Relaxed point defects in Mg5Li2N4 (I-42m)

Each is one defect in a periodic cell, named by the atoms that it adds and removes. Nearby atoms may have rearranged, and its site needn't be the most stable one. Unless it was free, the lattice is the bulk crystal's, which may come from another functional.

Mg in place of one N atom (Li16Mg41N31, charge +3), loosely relaxed in r2SCAN:
88
Lattice="-10.1025 0 0 0 -10.1025 0 -5.0512 -5.0512 9.7182" pbc="T T T"
Mg -10.087 -10.089 0.001
Mg -2.796 -10.107 0.021
Mg -5.063 -7.562 0.012
Mg -7.557 -5.066 0.011
Mg -2.545 -5.043 0.01
Mg -10.104 -2.797 0.023
Mg -5.041 -2.546 0.009
Mg -2.522 -7.607 0.07
Mg -7.604 -2.525 0.069
N -3.657 -3.66 1.234
N -1.263 -1.264 1.167
N -3.719 -8.743 1.279
N -6.444 -6.448 1.258
N -1.371 -6.375 1.282
N -8.738 -3.722 1.279
N -6.372 -1.373 1.281
Mg -5.045 -5.047 2.047
Mg -5.057 -10.099 2.195
Mg -10.097 -5.059 2.192
Li -7.566 -10.143 2.443
Li -2.596 -10.044 2.448
Li -10.142 -7.568 2.441
Li -4.998 -7.588 2.424
Li -7.585 -5.004 2.423
Li -2.531 -5.034 2.42
Li -5.027 -2.533 2.42
Mg -10.241 -10.245 2.538
Li -10.036 -2.6 2.451
Mg -2.511 -7.556 2.794
Mg -7.552 -2.512 2.794
Mg -2.522 -2.526 2.759
Mg -7.425 -7.427 2.953
N -3.855 -11.243 3.613
N -6.208 -8.937 3.632
N -8.937 -6.211 3.631
N -3.866 -6.212 3.567
N -11.239 -3.86 3.613
N -6.21 -3.869 3.566
N -8.923 -11.261 3.705
N -11.257 -8.924 3.702
Mg -5.035 -5.038 4.702
Mg -5.04 -12.612 4.837
Mg -12.61 -5.042 4.838
Mg -10.11 -12.613 4.897
Mg -12.606 -10.113 4.895
Mg -7.552 -10.079 4.894
Mg -5.026 -10.09 4.867
Mg -10.075 -7.557 4.893
Mg -4.971 -7.563 4.87
Mg -10.086 -5.03 4.871
Mg -7.559 -4.975 4.869
Mg -10.069 -10.074 5.059
N -6.199 -6.203 6.028
N -3.863 -3.865 6.029
N -6.179 -11.268 6.12
N -3.864 -8.906 6.119
N -11.268 -6.185 6.117
N -8.902 -3.869 6.12
N -11.25 -11.255 6.169
N -8.903 -8.907 6.172
Mg -7.559 -7.559 6.948
Mg -12.598 -12.6 6.954
Mg -7.562 -12.594 6.982
Mg -12.593 -7.566 6.979
Li -10.068 -12.592 7.313
Li -4.983 -12.63 7.253
Li -12.592 -10.07 7.312
Li -7.556 -10.081 7.316
Li -10.079 -7.561 7.315
Li -5.064 -7.552 7.316
Li -7.55 -5.064 7.314
Li -12.625 -4.986 7.253
Mg -5.03 -5.032 7.255
Mg -5.025 -10.064 7.519
Mg -10.062 -5.028 7.514
Mg -10.082 -10.083 7.704
N -11.419 -13.771 8.449
N -13.763 -11.42 8.449
N -8.71 -11.481 8.514
N -6.398 -8.758 8.465
N -11.479 -8.711 8.514
N -8.757 -6.399 8.464
N -6.292 -13.859 8.562
N -13.855 -6.292 8.561
Mg -5.152 -12.164 9.595
Mg -12.169 -5.153 9.597
Mg -12.664 -12.668 9.705
Mg -7.55 -7.551 9.68

Mg in place of one N atom (Li16Mg41N31, charge +5), loosely relaxed in r2SCAN:
88
Lattice="-10.1025 0 0 0 -10.1025 0 -5.0512 -5.0512 9.7182" pbc="T T T"
Mg -5.023 -7.573 0.024
Mg -2.584 -5.061 0.017
Mg -7.573 -5.022 0.025
Mg -5.064 -2.584 0.017
Mg -2.499 -7.646 0.089
Mg -0.045 -2.942 0.07
Mg -7.647 -2.503 0.088
Mg -2.936 -0.039 0.061
N -3.674 -3.675 1.234
N -1.309 -1.313 1.191
N -3.737 -8.745 1.298
N -6.486 -6.488 1.253
N -1.357 -6.389 1.291
N -8.744 -3.741 1.299
N -6.387 -1.361 1.292
Mg -5.059 -5.055 2.053
Mg -5.067 -10.103 2.213
Mg -10.104 -5.07 2.216
Li -5.001 -7.606 2.435
Li -7.606 -5.011 2.436
Li -2.541 -5.041 2.422
Li -5.029 -2.542 2.42
Li -7.496 -10.229 2.522
Li -2.644 -10.045 2.459
Li -10.22 -7.499 2.522
Li -10.033 -2.649 2.467
Mg -10.361 -10.364 2.602
Mg -2.537 -7.564 2.801
Mg -7.558 -2.543 2.797
Mg -2.543 -2.547 2.77
Mg -7.364 -7.368 3.049
N -3.854 -11.237 3.611
N -6.218 -8.944 3.63
N -8.939 -6.221 3.629
N -3.878 -6.219 3.558
N -11.234 -3.856 3.613
N -6.213 -3.881 3.556
N -8.906 -11.242 3.677
N -11.236 -8.911 3.679
Mg -5.024 -5.029 4.692
Mg -12.6 -5.056 4.819
Mg -5.054 -2.503 4.817
Mg -10.108 -12.601 4.9
Mg -12.599 -10.109 4.897
Mg -7.539 -10.054 4.922
Mg -5.015 -10.087 4.862
Mg -10.052 -7.542 4.921
Mg -4.952 -7.547 4.894
Mg -10.078 -5.02 4.861
Mg -7.543 -4.949 4.893
Mg -10.05 -10.055 5.063
N -3.839 -3.842 5.983
N -6.174 -11.261 6.117
N -3.85 -8.891 6.113
N -11.255 -6.175 6.117
N -6.176 -6.178 6.055
N -8.885 -3.849 6.112
N -11.234 -11.236 6.157
N -8.897 -8.9 6.183
Mg -12.591 -12.592 6.839
Mg -7.55 -7.552 6.938
Mg -7.566 -12.567 6.971
Mg -12.564 -7.567 6.964
Li -4.956 -12.596 7.219
Li -12.593 -4.959 7.222
Mg -4.968 -4.971 7.233
Li -10.055 -12.579 7.317
Li -12.575 -10.062 7.317
Li -7.558 -10.071 7.332
Li -10.067 -7.559 7.331
Li -5.062 -7.503 7.349
Li -7.495 -5.07 7.345
Mg -5.031 -10.027 7.47
Mg -10.025 -5.026 7.47
Mg -10.079 -10.081 7.712
N -11.394 -13.763 8.416
N -13.765 -11.396 8.417
N -8.698 -11.498 8.526
N -6.408 -8.776 8.463
N -11.499 -8.701 8.524
N -8.775 -6.408 8.462
N -6.217 -13.838 8.605
N -13.831 -6.214 8.604
Mg -12.565 -12.568 9.528
Mg -5.209 -12.035 9.509
Mg -12.03 -5.205 9.512
Mg -5.227 -5.231 9.638
Mg -7.576 -7.577 9.666

Mg in place of one N atom (Li16Mg41N31, charge -1, atomic moments summing to 0.7 μB), loosely relaxed in r2SCAN:
88
Lattice="-10.1025 0 0 0 -10.1025 0 -5.0512 -5.0512 9.7182" pbc="T T T"
Mg -2.36 -7.664 0.019
Mg -2.616 -5.081 0.02
Mg -5.084 -2.623 0.027
Mg -7.67 -2.332 0.028
Mg -6.644 -9.967 0.123
Mg -9.984 -6.714 0.106
N -6.358 -6.363 1.189
N -3.66 -8.77 1.263
N -1.48 -6.287 1.306
N -3.705 -3.707 1.254
N -8.766 -3.649 1.266
N -6.27 -1.473 1.317
N -1.408 -1.407 1.266
Mg -5.055 -5.062 2.086
Mg -5.01 -10.122 2.25
Mg -10.111 -5.025 2.226
Mg -10.224 -10.226 2.408
Li -7.603 -10.211 2.368
Li -2.548 -10.092 2.427
Li -10.199 -7.599 2.374
Li -5.106 -7.617 2.372
Li -7.609 -5.101 2.381
Li -10.082 -2.546 2.419
Li -2.563 -5.035 2.465
Li -5.027 -2.571 2.472
Mg -7.583 -7.577 2.71
Mg -2.567 -7.57 2.762
Mg -7.569 -2.565 2.763
Mg -2.533 -2.537 2.756
N -3.893 -6.222 3.607
N -6.227 -3.894 3.603
N -8.943 -11.31 3.7
N -3.874 -11.284 3.668
N -11.31 -8.947 3.699
N -6.213 -8.948 3.653
N -8.949 -6.217 3.667
N -11.284 -3.878 3.657
Mg -5.063 -5.058 4.749
Mg -5.056 -7.587 4.824
Mg -7.591 -5.054 4.827
Mg -5.069 -12.633 4.929
Mg -12.637 -10.107 4.885
Mg -7.583 -10.081 4.854
Mg -5.054 -10.108 4.881
Mg -10.092 -7.583 4.86
Mg -12.638 -5.07 4.923
Mg -10.116 -5.058 4.868
Mg -10.103 -2.536 4.879
Mg -10.1 -10.104 4.969
N -6.271 -6.267 5.988
N -11.251 -11.254 6.13
N -6.225 -11.272 6.107
N -8.952 -8.941 6.139
N -3.897 -8.903 6.071
N -11.279 -6.218 6.114
N -8.915 -3.901 6.069
N -3.901 -3.905 6.066
Mg -12.599 -12.593 6.937
Mg -7.537 -12.678 6.965
Mg -7.613 -7.608 6.951
Mg -12.688 -7.532 6.981
Li -10.036 -12.593 7.275
Li -7.564 -10.151 7.302
Li -12.602 -10.033 7.281
Li -10.156 -7.557 7.309
Li -5.121 -7.623 7.256
Li -7.621 -5.11 7.26
Mg -5.149 -5.143 7.285
Li -4.955 -12.76 7.486
Mg -5.04 -10.074 7.483
Li -12.75 -4.958 7.494
Mg -10.071 -5.032 7.481
Mg -10.096 -10.088 7.647
N -11.289 -13.7 8.346
N -13.716 -11.303 8.333
N -6.432 -13.993 8.408
N -14.018 -6.448 8.4
N -8.675 -11.49 8.462
N -6.45 -8.786 8.455
N -11.498 -8.67 8.469
N -8.784 -6.442 8.456
Mg -14.651 -14.714 9.689
Mg -12.665 -12.658 9.659
Mg -10.033 -12.565 9.703
Mg -12.598 -10.03 9.711
Mg -5.108 -7.698 9.705
Mg -7.614 -7.611 9.709
Mg -7.683 -5.104 9.71

Mg in place of one N atom (Li16Mg41N31, charge -3, atomic moments summing to 0.7 μB), relaxed in r2SCAN:
88
Lattice="-10.1025 0 0 0 -10.1025 0 -5.0512 -5.0512 9.7182" pbc="T T T"
Mg -9.527 -9.562 0.018
Mg -2.305 -7.672 0.027
Mg -2.604 -5.083 0.022
Mg -5.103 -2.532 0.011
Mg -7.655 -2.262 0.014
Mg -6.536 -9.967 0.069
Mg -9.944 -6.678 0.107
N -6.37 -6.346 1.215
N -3.645 -8.76 1.265
N -1.451 -6.262 1.322
N -3.716 -3.702 1.261
N -8.755 -3.647 1.274
N -1.425 -1.441 1.298
N -6.285 -1.458 1.413
Mg -5.061 -5.041 2.113
Li -7.632 -10.213 2.313
Mg -5.022 -10.101 2.279
Li -10.214 -7.659 2.347
Mg -10.111 -5.003 2.251
Mg -10.233 -10.215 2.41
Li -2.556 -10.089 2.435
Li -5.125 -7.602 2.38
Li -7.598 -5.115 2.391
Li -10.082 -2.543 2.435
Li -2.555 -5.029 2.474
Li -5.028 -2.556 2.491
Mg -7.606 -7.631 2.751
Mg -2.565 -7.575 2.783
Mg -7.564 -2.561 2.782
Mg -2.533 -2.534 2.771
N -8.935 -6.185 3.643
N -3.885 -6.212 3.612
N -6.219 -3.889 3.628
N -8.955 -11.339 3.711
N -3.863 -11.285 3.689
N -11.339 -8.955 3.724
N -6.173 -8.924 3.674
N -11.289 -3.872 3.671
Mg -7.583 -10.058 4.815
Mg -10.07 -7.589 4.827
Mg -5.034 -7.582 4.832
Mg -5.054 -5.053 4.771
Mg -7.582 -5.047 4.826
Mg -10.111 -12.639 4.888
Mg -5.06 -12.627 4.95
Mg -12.631 -10.099 4.9
Mg -5.043 -10.1 4.893
Mg -12.625 -5.067 4.942
Mg -10.104 -5.053 4.874
Mg -10.085 -10.094 4.967
N -6.269 -6.271 5.98
N -11.262 -6.245 6.048
N -6.221 -11.257 6.102
N -11.241 -11.237 6.12
N -8.932 -8.933 6.144
N -3.884 -8.9 6.086
N -8.911 -3.896 6.066
N -3.894 -3.911 6.088
Mg -7.513 -12.685 6.969
Mg -12.562 -12.581 6.952
Mg -7.6 -7.603 6.975
Mg -12.671 -7.501 7.008
Li -9.984 -12.577 7.27
Li -7.553 -10.155 7.287
Li -12.585 -10.006 7.292
Li -5.127 -7.647 7.263
Li -10.163 -7.544 7.307
Mg -5.176 -5.173 7.34
Li -7.648 -5.108 7.255
Li -4.908 -12.813 7.546
Mg -5.026 -10.075 7.492
Mg -10.115 -5.05 7.505
Li -12.78 -4.948 7.599
Mg -10.082 -10.08 7.654
N -11.216 -13.586 8.333
N -6.482 -13.992 8.358
N -13.681 -11.246 8.358
N -14.089 -6.507 8.395
N -8.727 -6.443 8.447
N -8.637 -11.475 8.464
N -6.447 -8.812 8.466
N -11.477 -8.685 8.472
Mg -12.604 -12.657 9.638
Mg -9.998 -12.535 9.7
Mg -12.556 -9.994 9.712
Mg -5.108 -7.691 9.713
Mg -7.614 -7.624 9.716
Mg -7.623 -5.111 9.704

Mg in place of one N atom (Li16Mg41N31, charge +2, atomic moments summing to 0.4 μB), relaxed in r2SCAN:
88
Lattice="-10.1025 0 0 0 -10.1025 0 -5.0512 -5.0512 9.7182" pbc="T T T"
Mg -2.761 -10.098 0.003
Mg -10.019 -10.004 0.021
Mg -7.688 -7.62 0.017
Mg -5.082 -7.565 0.01
Mg -7.573 -5.07 0.001
Mg -2.576 -5.034 0.017
Mg -10.097 -2.74 0.014
Mg -5.036 -2.556 0.01
Mg -2.513 -7.597 0.056
Mg -7.598 -2.514 0.058
N -6.431 -6.447 1.25
N -3.657 -3.651 1.242
N -1.249 -1.245 1.168
N -3.707 -8.745 1.271
N -1.451 -6.324 1.288
N -8.741 -3.709 1.275
N -6.324 -1.425 1.287
Mg -5.048 -5.053 2.052
Mg -5.027 -10.115 2.18
Mg -10.1 -5.064 2.181
Li -2.537 -10.046 2.432
Li -5.008 -7.592 2.419
Li -10.135 -7.55 2.397
Li -7.59 -5.044 2.413
Li -2.541 -5.022 2.435
Li -5.017 -2.543 2.428
Mg -10.152 -10.241 2.531
Li -7.52 -10.207 2.461
Li -10.034 -2.597 2.456
Mg -2.515 -7.547 2.783
Mg -7.548 -2.543 2.785
Mg -2.513 -2.52 2.764
Mg -7.472 -7.478 2.887
N -3.844 -11.248 3.62
N -6.203 -8.947 3.626
N -3.872 -6.212 3.581
N -11.242 -3.858 3.624
N -6.206 -3.883 3.577
N -8.897 -11.296 3.744
N -11.24 -8.93 3.686
N -8.933 -6.213 3.651
Mg -5.037 -5.044 4.719
Mg -10.101 -12.624 4.907
Mg -5.043 -12.616 4.852
Mg -12.601 -10.11 4.883
Mg -7.546 -10.081 4.902
Mg -5.019 -10.094 4.86
Mg -10.071 -7.563 4.879
Mg -4.997 -7.567 4.856
Mg -12.613 -5.047 4.857
Mg -10.091 -5.038 4.872
Mg -7.564 -5.001 4.863
Mg -10.065 -10.092 5.044
N -6.209 -6.212 6.03
N -3.869 -3.869 6.037
N -6.183 -11.266 6.117
N -3.864 -8.891 6.096
N -11.269 -6.192 6.117
N -8.91 -3.886 6.127
N -11.249 -11.257 6.163
N -8.91 -8.915 6.171
Mg -12.61 -12.59 6.959
Mg -7.56 -12.611 6.979
Mg -12.608 -7.554 6.978
Mg -7.565 -7.565 6.952
Li -10.08 -12.599 7.318
Li -4.99 -12.624 7.291
Li -12.597 -10.06 7.295
Li -7.558 -10.094 7.322
Li -10.086 -7.563 7.31
Li -5.071 -7.543 7.3
Li -7.563 -5.07 7.302
Li -12.644 -4.985 7.302
Mg -5.051 -5.037 7.262
Mg -5.022 -10.048 7.5
Mg -10.081 -5.036 7.533
Mg -10.093 -10.091 7.693
N -13.759 -11.387 8.382
N -6.315 -13.868 8.54
N -11.442 -13.771 8.455
N -8.719 -11.482 8.499
N -11.48 -8.71 8.5
N -6.4 -8.749 8.465
N -8.752 -6.406 8.464
N -13.87 -6.304 8.534
Mg -5.122 -12.032 9.656
Mg -7.541 -7.542 9.695
Mg -12.172 -5.131 9.687

Mg in place of one N atom (Li16Mg41N31, charge +4, atomic moments summing to 0.4 μB), loosely relaxed in r2SCAN:
88
Lattice="-10.1025 0 0 0 -10.1025 0 -5.0512 -5.0512 9.7182" pbc="T T T"
Mg -2.852 -10.114 0.032
Mg -5.044 -7.567 0.017
Mg -7.564 -5.045 0.017
Mg -2.56 -5.045 0.012
Mg -10.114 -2.854 0.035
Mg -5.044 -2.562 0.012
Mg -2.515 -7.623 0.079
Mg -7.621 -2.518 0.078
N -3.661 -3.663 1.237
N -1.281 -1.283 1.174
N -3.727 -8.743 1.287
N -6.462 -6.465 1.259
N -1.366 -6.383 1.286
N -8.739 -3.73 1.288
N -6.381 -1.37 1.286
Mg -5.049 -5.049 2.048
Mg -5.061 -10.103 2.198
Mg -10.102 -5.062 2.199
Li -4.998 -7.596 2.427
Li -7.594 -5.005 2.427
Li -2.533 -5.037 2.422
Li -5.03 -2.536 2.421
Li -7.53 -10.181 2.48
Li -2.619 -10.044 2.45
Li -10.177 -7.533 2.479
Li -10.036 -2.624 2.454
Mg -10.302 -10.305 2.572
Mg -2.522 -7.56 2.801
Mg -7.556 -2.525 2.8
Mg -2.535 -2.538 2.772
Mg -7.388 -7.392 3.011
N -3.856 -11.239 3.612
N -6.211 -8.943 3.629
N -8.94 -6.216 3.627
N -3.87 -6.214 3.562
N -11.236 -3.859 3.613
N -6.211 -3.873 3.561
N -8.915 -11.252 3.693
N -11.247 -8.918 3.693
Mg -5.032 -5.036 4.696
Mg -5.047 -12.609 4.829
Mg -12.606 -5.049 4.83
Mg -10.109 -12.607 4.898
Mg -12.604 -10.111 4.897
Mg -7.547 -10.068 4.908
Mg -5.022 -10.09 4.866
Mg -10.066 -7.551 4.907
Mg -4.958 -7.555 4.879
Mg -10.085 -5.027 4.865
Mg -7.552 -4.959 4.879
Mg -10.061 -10.067 5.066
N -6.194 -6.196 6.035
N -3.853 -3.856 6.01
N -6.18 -11.267 6.119
N -3.858 -8.899 6.117
N -11.263 -6.182 6.118
N -8.897 -3.863 6.118
N -11.244 -11.248 6.164
N -8.901 -8.904 6.179
Mg -12.595 -12.596 6.904
Mg -7.557 -7.557 6.946
Mg -7.566 -12.583 6.98
Mg -12.581 -7.567 6.977
Li -4.97 -12.622 7.236
Li -12.617 -4.973 7.237
Mg -5.008 -5.01 7.241
Li -10.064 -12.583 7.314
Li -12.581 -10.067 7.314
Li -7.556 -10.077 7.325
Li -10.074 -7.56 7.324
Li -5.064 -7.534 7.324
Li -7.53 -5.067 7.323
Mg -5.027 -10.05 7.494
Mg -10.048 -5.028 7.495
Mg -10.079 -10.081 7.711
N -11.412 -13.767 8.437
N -13.764 -11.412 8.438
N -8.704 -11.487 8.522
N -6.397 -8.766 8.464
N -11.486 -8.707 8.521
N -8.764 -6.399 8.464
N -6.261 -13.851 8.584
N -13.847 -6.26 8.583
Mg -12.615 -12.618 9.624
Mg -5.184 -12.099 9.55
Mg -12.1 -5.185 9.552
Mg -7.559 -7.563 9.672
Mg -5.124 -5.127 9.681

Mg in place of one N atom (Li16Mg41N31, charge -2, atomic moments summing to 1.1 μB), relaxed in r2SCAN:
88
Lattice="-10.1025 0 0 0 -10.1025 0 -5.0512 -5.0512 9.7182" pbc="T T T"
Mg -2.344 -7.66 0.024
Mg -2.62 -5.08 0.03
Mg -7.529 -4.971 -0.001
Mg -5.098 -2.524 0.014
Mg -7.652 -2.281 0.021
Mg -6.576 -10.011 0.067
Mg -9.96 -6.636 0.109
N -6.344 -6.374 1.227
N -3.658 -8.767 1.263
N -1.477 -6.28 1.316
N -3.705 -3.687 1.26
N -8.748 -3.632 1.278
N -1.404 -1.422 1.283
N -6.272 -1.444 1.42
Mg -5.046 -5.044 2.103
Mg -10.09 -5.029 2.244
Mg -4.996 -10.118 2.277
Li -10.162 -7.634 2.326
Mg -10.225 -10.256 2.41
Li -7.596 -10.212 2.353
Li -2.541 -10.082 2.43
Li -5.07 -7.595 2.388
Li -7.598 -5.096 2.386
Li -10.066 -2.563 2.436
Li -2.545 -5.024 2.472
Li -5.015 -2.555 2.488
Mg -2.539 -7.56 2.772
Mg -7.555 -7.544 2.757
Mg -7.551 -2.549 2.777
Mg -2.519 -2.529 2.765
N -3.874 -6.218 3.611
N -6.218 -3.887 3.621
N -8.939 -11.306 3.71
N -3.848 -11.279 3.686
N -11.29 -8.955 3.693
N -6.192 -8.933 3.652
N -8.932 -6.21 3.679
N -11.272 -3.87 3.664
Mg -7.569 -10.084 4.849
Mg -5.036 -7.579 4.83
Mg -5.054 -5.058 4.752
Mg -7.585 -5.049 4.835
Mg -10.106 -12.631 4.89
Mg -5.054 -12.627 4.942
Mg -12.618 -10.099 4.893
Mg -5.036 -10.102 4.883
Mg -10.091 -7.577 4.851
Mg -12.628 -5.07 4.934
Mg -10.104 -5.053 4.883
Mg -10.079 -10.094 4.977
N -6.269 -6.27 5.973
N -6.219 -11.261 6.104
N -11.239 -11.243 6.123
N -8.928 -8.93 6.138
N -3.884 -8.891 6.075
N -11.275 -6.238 6.056
N -8.919 -3.893 6.083
N -3.902 -3.914 6.085
Mg -12.581 -12.575 6.949
Mg -7.529 -12.676 6.968
Mg -7.601 -7.595 6.964
Mg -12.672 -7.501 7.014
Li -10.015 -12.589 7.282
Li -7.559 -10.15 7.301
Li -12.597 -10.016 7.288
Li -5.128 -7.635 7.267
Li -10.164 -7.545 7.319
Mg -5.177 -5.166 7.302
Li -7.647 -5.1 7.268
Li -4.934 -12.778 7.515
Mg -5.027 -10.072 7.475
Mg -10.13 -5.062 7.521
Li -12.765 -4.965 7.562
Mg -10.092 -10.085 7.653
N -13.706 -11.288 8.32
N -6.447 -13.983 8.397
N -11.28 -13.602 8.373
N -14.089 -6.468 8.408
N -8.723 -6.439 8.442
N -8.651 -11.482 8.462
N -6.44 -8.816 8.467
N -11.486 -8.699 8.482
Mg -14.664 -14.703 9.7
Mg -12.66 -12.65 9.682
Mg -10.026 -12.522 9.704
Mg -5.1 -7.696 9.716
Mg -7.604 -7.615 9.708
Mg -7.656 -5.11 9.704

Mg in place of one N atom (Li16Mg41N31, charge -4, atomic moments summing to 0.3 μB), loosely relaxed in r2SCAN:
88
Lattice="-10.1025 0 0 0 -10.1025 0 -5.0512 -5.0512 9.7182" pbc="T T T"
Mg -2.274 -7.684 0.02
Mg -2.609 -5.093 0.02
Mg -5.115 -2.532 0.012
Mg -7.676 -2.214 0.02
Mg -6.514 -9.941 0.08
Mg -9.455 -9.548 0.061
Mg -9.9 -6.66 0.139
N -6.301 -6.313 1.194
N -3.648 -8.77 1.257
N -1.463 -6.266 1.319
N -3.722 -3.709 1.259
N -8.755 -3.628 1.274
N -1.472 -1.49 1.315
N -6.267 -1.453 1.42
Mg -5.038 -5.03 2.124
Li -7.699 -10.216 2.257
Mg -5.033 -10.092 2.29
Li -10.21 -7.723 2.295
Mg -10.08 -5.037 2.257
Mg -10.268 -10.254 2.375
Li -2.575 -10.11 2.434
Li -5.136 -7.583 2.38
Li -7.582 -5.134 2.388
Li -10.087 -2.565 2.433
Li -2.54 -5.041 2.477
Li -5.029 -2.545 2.497
Mg -7.642 -7.623 2.743
Mg -2.567 -7.585 2.772
Mg -7.566 -2.557 2.777
Mg -2.547 -2.557 2.774
N -3.875 -6.21 3.627
N -6.214 -3.88 3.639
N -8.965 -11.349 3.718
N -3.87 -11.294 3.697
N -11.354 -8.967 3.724
N -6.16 -8.907 3.678
N -8.918 -6.166 3.693
N -11.293 -3.886 3.677
Mg -7.589 -10.043 4.786
Mg -10.068 -7.585 4.811
Mg -5.024 -7.579 4.835
Mg -5.053 -5.051 4.784
Mg -7.584 -5.029 4.837
Mg -10.118 -12.639 4.89
Mg -12.636 -10.11 4.903
Mg -5.047 -10.096 4.894
Mg -12.627 -5.07 4.95
Mg -10.104 -5.05 4.891
Mg -5.054 -12.625 4.964
Mg -10.088 -10.093 4.955
N -6.271 -6.268 5.979
N -11.241 -11.238 6.121
N -6.23 -11.249 6.092
N -8.94 -8.926 6.139
N -3.883 -8.906 6.081
N -11.267 -6.242 6.055
N -8.923 -3.882 6.071
N -3.89 -3.913 6.098
Mg -7.519 -12.676 6.957
Mg -12.56 -12.581 6.977
Mg -7.605 -7.596 6.968
Mg -12.68 -7.51 7.008
Li -9.977 -12.57 7.268
Li -7.56 -10.149 7.27
Li -12.589 -10.008 7.288
Li -5.136 -7.665 7.253
Li -10.167 -7.54 7.3
Li -7.658 -5.102 7.253
Mg -5.178 -5.179 7.358
Mg -5.03 -10.081 7.488
Mg -10.114 -5.042 7.516
Li -4.908 -12.82 7.568
Mg -10.084 -10.073 7.65
Li -12.782 -4.967 7.615
N -6.503 -13.985 8.318
N -11.197 -13.564 8.347
N -13.683 -11.253 8.331
N -14.096 -6.55 8.346
N -8.627 -11.468 8.447
N -8.724 -6.442 8.443
N -6.456 -8.817 8.461
N -11.479 -8.682 8.465
Mg -12.577 -12.623 9.683
Mg -9.969 -12.511 9.699
Mg -12.566 -9.978 9.717
Mg -5.118 -7.668 9.715
Mg -7.633 -7.639 9.714
Mg -7.583 -5.121 9.709
